Relaxed structures from a DFT study of the reaction ZnEt* → Zn* + Et* (further dissociation; following ZnEt2 → ZnEt* + Et*; the grafted Zn is bonded to three Ir of the surface) on bare Ir(111)

They can include metastable forms and reference structures, such as a clean host or a free molecule. Learned potentials proposed many of the starting structures, and made any amorphous part.

A slab (C4H10Ir64Zn), relaxed in r2SCAN+rVV10 with the first 32 atoms held:
79
Lattice="10.8437 0 0 -5.4218 9.3909 0 0 0 25" pbc="T T F"
Ir 0 1.565 6
Ir 2.711 1.565 6
Ir 5.422 1.565 6
Ir 8.133 1.565 6
Ir -1.355 3.913 6
Ir 1.355 3.913 6
Ir 4.066 3.913 6
Ir 6.777 3.913 6
Ir -2.711 6.261 6
Ir 0 6.261 6
Ir 2.711 6.261 6
Ir 5.422 6.261 6
Ir -4.066 8.608 6
Ir -1.355 8.608 6
Ir 1.355 8.608 6
Ir 4.066 8.608 6
Ir 1.355 0.783 8.213
Ir 4.066 0.783 8.213
Ir 6.777 0.783 8.213
Ir 9.488 0.783 8.213
Ir 0 3.13 8.213
Ir 2.711 3.13 8.213
Ir 5.422 3.13 8.213
Ir 8.133 3.13 8.213
Ir -1.356 5.478 8.213
Ir 1.355 5.478 8.213
Ir 4.066 5.478 8.213
Ir 6.777 5.478 8.213
Ir -2.711 7.826 8.213
Ir 0 7.826 8.213
Ir 2.711 7.826 8.213
Ir 5.422 7.826 8.213
Ir 0.003 0.004 10.403
Ir 2.702 0.008 10.392
Ir 5.417 0.001 10.392
Ir 8.136 0.002 10.39
Ir -1.353 2.348 10.389
Ir 4.055 2.35 10.395
Ir 6.776 2.349 10.39
Ir 1.352 2.36 10.406
Ir -2.71 4.699 10.393
Ir 0.008 4.691 10.405
Ir 2.696 4.691 10.41
Ir 5.413 4.701 10.398
Ir -1.357 7.039 10.39
Ir 1.352 7.039 10.389
Ir 4.065 7.043 10.389
Ir 6.771 7.048 10.388
Ir -0.012 1.586 12.574
Ir 2.725 1.56 12.565
Ir 5.428 1.563 12.565
Ir 8.123 1.568 12.568
Ir -1.366 3.91 12.563
Ir 4.08 3.912 12.566
Ir 6.779 3.913 12.569
Ir -2.709 6.261 12.569
Ir -0.001 6.27 12.562
Ir 2.712 6.274 12.564
Ir 5.425 6.253 12.57
Ir -4.044 8.591 12.6
Ir -1.355 8.604 12.569
Ir 1.354 8.609 12.567
Ir 4.043 8.593 12.587
Ir 1.362 3.911 12.709
Zn -5.364 9.372 14.664
C 1.34 3.925 14.831
H 0.395 3.459 15.122
H 1.294 4.978 15.122
H 2.574 2.174 15.235
H 3.467 3.698 15.248
C 2.506 3.235 15.506
H 9.175 2.129 15.971
H 8.283 0.62 16.066
C 10.411 0.407 16.505
C 9.099 1.186 16.522
H 2.396 3.29 16.597
H 0.387 0.981 16.947
H 4.908 8.856 17.052
H 8.794 1.432 17.545

A slab (C4H10Ir64Zn), relaxed in r2SCAN+rVV10 with the first 32 atoms held:
79
Lattice="10.8437 0 0 -5.4218 9.3909 0 0 0 25" pbc="T T F"
Ir 0 1.565 6
Ir 2.711 1.565 6
Ir 5.422 1.565 6
Ir 8.133 1.565 6
Ir -1.355 3.913 6
Ir 1.355 3.913 6
Ir 4.066 3.913 6
Ir 6.777 3.913 6
Ir -2.711 6.261 6
Ir 0 6.261 6
Ir 2.711 6.261 6
Ir 5.422 6.261 6
Ir -4.066 8.608 6
Ir -1.355 8.608 6
Ir 1.355 8.608 6
Ir 4.066 8.608 6
Ir 1.355 0.783 8.213
Ir 4.066 0.783 8.213
Ir 6.777 0.783 8.213
Ir 9.488 0.783 8.213
Ir 0 3.13 8.213
Ir 2.711 3.13 8.213
Ir 5.422 3.13 8.213
Ir 8.133 3.13 8.213
Ir -1.356 5.478 8.213
Ir 1.355 5.478 8.213
Ir 4.066 5.478 8.213
Ir 6.777 5.478 8.213
Ir -2.711 7.826 8.213
Ir 0 7.826 8.213
Ir 2.711 7.826 8.213
Ir 5.422 7.826 8.213
Ir 0.003 0.004 10.403
Ir 2.702 0.009 10.391
Ir 5.416 0.001 10.391
Ir 8.136 0.003 10.391
Ir -1.354 2.347 10.388
Ir 4.056 2.35 10.395
Ir 6.776 2.349 10.39
Ir 1.352 2.36 10.406
Ir -2.709 4.699 10.393
Ir 0.008 4.691 10.405
Ir 2.696 4.691 10.41
Ir 5.413 4.702 10.398
Ir -1.356 7.04 10.39
Ir 1.353 7.04 10.389
Ir 4.065 7.042 10.389
Ir 6.771 7.047 10.388
Ir -0.013 1.586 12.575
Ir 2.724 1.56 12.565
Ir 5.426 1.564 12.565
Ir 8.123 1.569 12.567
Ir -1.367 3.911 12.562
Ir 4.078 3.912 12.566
Ir 6.777 3.913 12.57
Ir -2.71 6.26 12.57
Ir -0.002 6.272 12.561
Ir 2.711 6.274 12.565
Ir 5.424 6.252 12.57
Ir -4.043 8.591 12.599
Ir -1.355 8.605 12.569
Ir 1.353 8.61 12.568
Ir 4.043 8.594 12.588
Ir 1.36 3.911 12.709
Zn -5.347 9.36 14.665
C 1.33 3.926 14.83
H 0.392 3.445 15.119
H 1.263 4.978 15.12
H 3.46 3.726 15.243
H 2.584 2.193 15.25
C 2.506 3.256 15.51
H 9.127 2.111 15.837
H 8.274 0.589 16.04
C 10.407 0.463 16.485
C 9.076 1.207 16.453
H 2.399 3.323 16.6
H 0.367 1.082 16.894
H 4.928 8.941 17.083
H 8.765 1.517 17.457

A slab (C4H10Ir64Zn), relaxed in r2SCAN+rVV10 with the first 32 atoms held:
79
Lattice="10.8437 0 0 -5.4218 9.3909 0 0 0 25" pbc="T T F"
Ir 0 1.565 6
Ir 2.711 1.565 6
Ir 5.422 1.565 6
Ir 8.133 1.565 6
Ir -1.355 3.913 6
Ir 1.355 3.913 6
Ir 4.066 3.913 6
Ir 6.777 3.913 6
Ir -2.711 6.261 6
Ir 0 6.261 6
Ir 2.711 6.261 6
Ir 5.422 6.261 6
Ir -4.066 8.608 6
Ir -1.355 8.608 6
Ir 1.355 8.608 6
Ir 4.066 8.608 6
Ir 1.355 0.783 8.213
Ir 4.066 0.783 8.213
Ir 6.777 0.783 8.213
Ir 9.488 0.783 8.213
Ir 0 3.13 8.213
Ir 2.711 3.13 8.213
Ir 5.422 3.13 8.213
Ir 8.133 3.13 8.213
Ir -1.356 5.478 8.213
Ir 1.355 5.478 8.213
Ir 4.066 5.478 8.213
Ir 6.777 5.478 8.213
Ir -2.711 7.826 8.213
Ir 0 7.826 8.213
Ir 2.711 7.826 8.213
Ir 5.422 7.826 8.213
Ir 0.005 0.001 10.42
Ir 2.691 0 10.403
Ir 5.418 0.001 10.392
Ir 8.14 0.006 10.395
Ir -1.352 2.343 10.396
Ir 4.054 2.348 10.392
Ir 6.781 2.347 10.384
Ir 1.344 2.351 10.409
Ir -2.709 4.697 10.391
Ir 0.006 4.685 10.408
Ir 2.696 4.691 10.404
Ir 5.416 4.701 10.392
Ir -1.362 7.043 10.387
Ir 1.354 7.043 10.389
Ir -4.069 7.061 10.404
Ir 4.067 7.052 10.391
Ir 0.023 1.581 12.589
Ir 2.723 1.571 12.56
Ir 5.417 1.567 12.562
Ir 8.085 1.594 12.588
Ir -1.366 3.921 12.566
Ir 4.081 3.907 12.561
Ir 6.772 3.921 12.565
Ir -2.699 6.247 12.56
Ir 5.417 6.249 12.56
Ir 0 6.272 12.56
Ir 2.708 6.272 12.558
Ir -1.341 8.602 12.56
Ir 1.344 8.605 12.569
Ir 4.064 8.562 12.594
Ir 1.365 3.922 12.701
Ir -4.037 8.594 12.715
Zn 9.42 0.805 14.536
C 1.35 3.943 14.824
C -3.919 8.462 14.831
H 1.254 2.898 15.131
H 0.426 4.456 15.108
H -3.926 7.397 15.083
H 3.486 4.091 15.223
H 2.649 5.646 15.217
H -1.785 8.745 15.151
H -4.862 8.876 15.215
H 2.695 0.841 15.27
C 2.546 4.589 15.492
C -2.746 9.157 15.489
H 2.445 4.538 16.585
H -2.788 9.034 16.579

A slab (C4H10Ir64Zn), relaxed in r2SCAN+rVV10 with the first 32 atoms held:
79
Lattice="10.8437 0 0 -5.4218 9.3909 0 0 0 25" pbc="T T F"
Ir 0 1.565 6
Ir 2.711 1.565 6
Ir 5.422 1.565 6
Ir 8.133 1.565 6
Ir -1.355 3.913 6
Ir 1.355 3.913 6
Ir 4.066 3.913 6
Ir 6.777 3.913 6
Ir -2.711 6.261 6
Ir 0 6.261 6
Ir 2.711 6.261 6
Ir 5.422 6.261 6
Ir -4.066 8.608 6
Ir -1.355 8.608 6
Ir 1.355 8.608 6
Ir 4.066 8.608 6
Ir 1.355 0.783 8.213
Ir 4.066 0.783 8.213
Ir 6.777 0.783 8.213
Ir 9.488 0.783 8.213
Ir 0 3.13 8.213
Ir 2.711 3.13 8.213
Ir 5.422 3.13 8.213
Ir 8.133 3.13 8.213
Ir -1.356 5.478 8.213
Ir 1.355 5.478 8.213
Ir 4.066 5.478 8.213
Ir 6.777 5.478 8.213
Ir -2.711 7.826 8.213
Ir 0 7.826 8.213
Ir 2.711 7.826 8.213
Ir 5.422 7.826 8.213
Ir 0.007 0.002 10.42
Ir 2.693 0.002 10.407
Ir 5.42 0.001 10.39
Ir 8.142 0.006 10.396
Ir -1.352 2.344 10.396
Ir 4.056 2.348 10.389
Ir 6.782 2.346 10.384
Ir 1.344 2.353 10.409
Ir -2.708 4.698 10.391
Ir 0.006 4.688 10.405
Ir 2.696 4.692 10.407
Ir 5.415 4.703 10.395
Ir -1.362 7.044 10.385
Ir 1.355 7.046 10.387
Ir -4.07 7.062 10.402
Ir 4.067 7.053 10.391
Ir 0.023 1.586 12.588
Ir 2.722 1.571 12.556
Ir 5.418 1.567 12.562
Ir 8.087 1.598 12.588
Ir -1.362 3.924 12.566
Ir 4.082 3.912 12.562
Ir 6.773 3.921 12.564
Ir -2.697 6.251 12.559
Ir 0.003 6.274 12.558
Ir 2.71 6.272 12.559
Ir 5.417 6.251 12.561
Ir -1.337 8.605 12.559
Ir 1.347 8.606 12.569
Ir 4.068 8.562 12.598
Ir 1.366 3.92 12.706
Ir -4.036 8.59 12.713
Zn 9.413 0.783 14.537
C 1.392 4.011 14.825
C -3.828 8.559 14.827
H 0.416 3.637 15.146
H 1.44 5.072 15.085
H -2.84 8.97 15.058
H 3.501 3.615 15.2
H -3.244 6.497 15.189
H -4.558 9.286 15.209
H 2.478 2.177 15.265
H 5.858 6.771 15.282
C 2.512 3.247 15.502
C -4.009 7.217 15.505
H 2.44 3.351 16.592
H -3.927 7.325 16.595

A slab (C4H10Ir64Zn), relaxed in r2SCAN+rVV10 with the first 32 atoms held:
79
Lattice="10.8437 0 0 -5.4218 9.3909 0 0 0 25" pbc="T T F"
Ir 0 1.565 6
Ir 2.711 1.565 6
Ir 5.422 1.565 6
Ir 8.133 1.565 6
Ir -1.355 3.913 6
Ir 1.355 3.913 6
Ir 4.066 3.913 6
Ir 6.777 3.913 6
Ir -2.711 6.261 6
Ir 0 6.261 6
Ir 2.711 6.261 6
Ir 5.422 6.261 6
Ir -4.066 8.608 6
Ir -1.355 8.608 6
Ir 1.355 8.608 6
Ir 4.066 8.608 6
Ir 1.355 0.783 8.213
Ir 4.066 0.783 8.213
Ir 6.777 0.783 8.213
Ir 9.488 0.783 8.213
Ir 0 3.13 8.213
Ir 2.711 3.13 8.213
Ir 5.422 3.13 8.213
Ir 8.133 3.13 8.213
Ir -1.356 5.478 8.213
Ir 1.355 5.478 8.213
Ir 4.066 5.478 8.213
Ir 6.777 5.478 8.213
Ir -2.711 7.826 8.213
Ir 0 7.826 8.213
Ir 2.711 7.826 8.213
Ir 5.422 7.826 8.213
Ir 0.007 0.002 10.422
Ir 2.693 0.002 10.406
Ir 5.42 0.001 10.39
Ir 8.142 0.006 10.397
Ir -1.352 2.343 10.395
Ir 4.056 2.348 10.39
Ir 6.782 2.346 10.383
Ir 1.344 2.353 10.409
Ir -2.708 4.698 10.391
Ir 0.006 4.688 10.405
Ir 2.696 4.692 10.407
Ir 5.415 4.703 10.394
Ir -1.362 7.044 10.386
Ir 1.355 7.045 10.388
Ir -4.07 7.061 10.403
Ir 4.067 7.053 10.39
Ir 0.022 1.586 12.587
Ir 2.722 1.569 12.558
Ir 5.418 1.566 12.561
Ir 8.087 1.597 12.588
Ir -1.364 3.923 12.565
Ir 4.08 3.911 12.562
Ir 6.771 3.921 12.563
Ir -2.698 6.25 12.559
Ir 0.003 6.272 12.559
Ir 2.708 6.272 12.559
Ir 5.415 6.25 12.56
Ir -1.337 8.604 12.559
Ir 1.346 8.605 12.569
Ir 4.066 8.562 12.599
Ir 1.366 3.918 12.707
Ir -4.038 8.59 12.714
Zn 9.419 0.789 14.536
C 1.38 3.987 14.826
C -3.842 8.558 14.83
H 0.409 3.591 15.138
H 1.403 5.046 15.096
H -2.843 8.94 15.064
H 2.512 2.174 15.246
H 3.491 3.642 15.226
H -3.317 6.481 15.193
H -4.552 9.305 15.21
H 5.793 6.801 15.277
C 2.509 3.24 15.504
C -4.064 7.221 15.506
H 2.417 3.318 16.596
H -3.986 7.325 16.597

A slab (C4H10Ir64Zn), relaxed in r2SCAN+rVV10 with the first 32 atoms held:
79
Lattice="10.8437 0 0 -5.4218 9.3909 0 0 0 25" pbc="T T F"
Ir 0 1.565 6
Ir 2.711 1.565 6
Ir 5.422 1.565 6
Ir 8.133 1.565 6
Ir -1.356 3.913 6
Ir 1.356 3.913 6
Ir 4.066 3.913 6
Ir 6.777 3.913 6
Ir -2.711 6.261 6
Ir 0 6.261 6
Ir 2.711 6.261 6
Ir 5.422 6.261 6
Ir -4.066 8.608 6
Ir -1.356 8.608 6
Ir 1.356 8.608 6
Ir 4.066 8.608 6
Ir 1.356 0.783 8.214
Ir 4.066 0.783 8.214
Ir 6.777 0.783 8.214
Ir 9.488 0.783 8.214
Ir 0 3.13 8.214
Ir 2.711 3.13 8.214
Ir 5.422 3.13 8.214
Ir 8.133 3.13 8.214
Ir -1.356 5.478 8.214
Ir 1.356 5.478 8.214
Ir 4.066 5.478 8.214
Ir 6.777 5.478 8.214
Ir -2.711 7.826 8.214
Ir 0 7.826 8.214
Ir 2.711 7.826 8.214
Ir 5.422 7.826 8.214
Ir 2.698 0 10.394
Ir -1.352 2.347 10.39
Ir 1.349 2.359 10.405
Ir 4.054 2.355 10.388
Ir 6.775 2.355 10.393
Ir -2.715 4.705 10.389
Ir 0.009 4.69 10.401
Ir 2.698 4.696 10.405
Ir 5.415 4.707 10.394
Ir -1.365 7.041 10.389
Ir 1.358 7.041 10.389
Ir 6.769 7.048 10.409
Ir 4.072 7.055 10.415
Ir -0.007 9.39 10.393
Ir 2.722 9.385 10.399
Ir 5.414 9.381 10.416
Ir -0.011 1.575 12.563
Ir 2.721 1.561 12.561
Ir 5.423 1.565 12.562
Ir 8.126 1.58 12.557
Ir -1.358 3.904 12.56
Ir 4.075 3.906 12.561
Ir 6.774 3.899 12.568
Ir -2.653 6.227 12.587
Ir 5.383 6.232 12.594
Ir 0.006 6.267 12.56
Ir 2.696 6.266 12.563
Ir -1.344 8.619 12.568
Ir 1.339 8.606 12.557
Ir -4.06 8.657 12.594
Ir 1.363 3.909 12.71
Ir 4.036 8.625 12.711
Zn -4.008 7.008 14.518
C 1.345 3.921 14.83
C 3.959 8.665 14.837
H 0.406 3.443 15.124
H 1.285 4.973 15.122
H 3.973 7.616 15.148
H 8.164 1.049 15.18
H 2.599 2.186 15.231
H 3.475 3.717 15.229
H 1.828 8.931 15.201
H 4.901 9.126 15.152
C 2.523 3.246 15.502
C 2.788 9.384 15.475
H 2.423 3.304 16.594
H 2.871 9.35 16.569
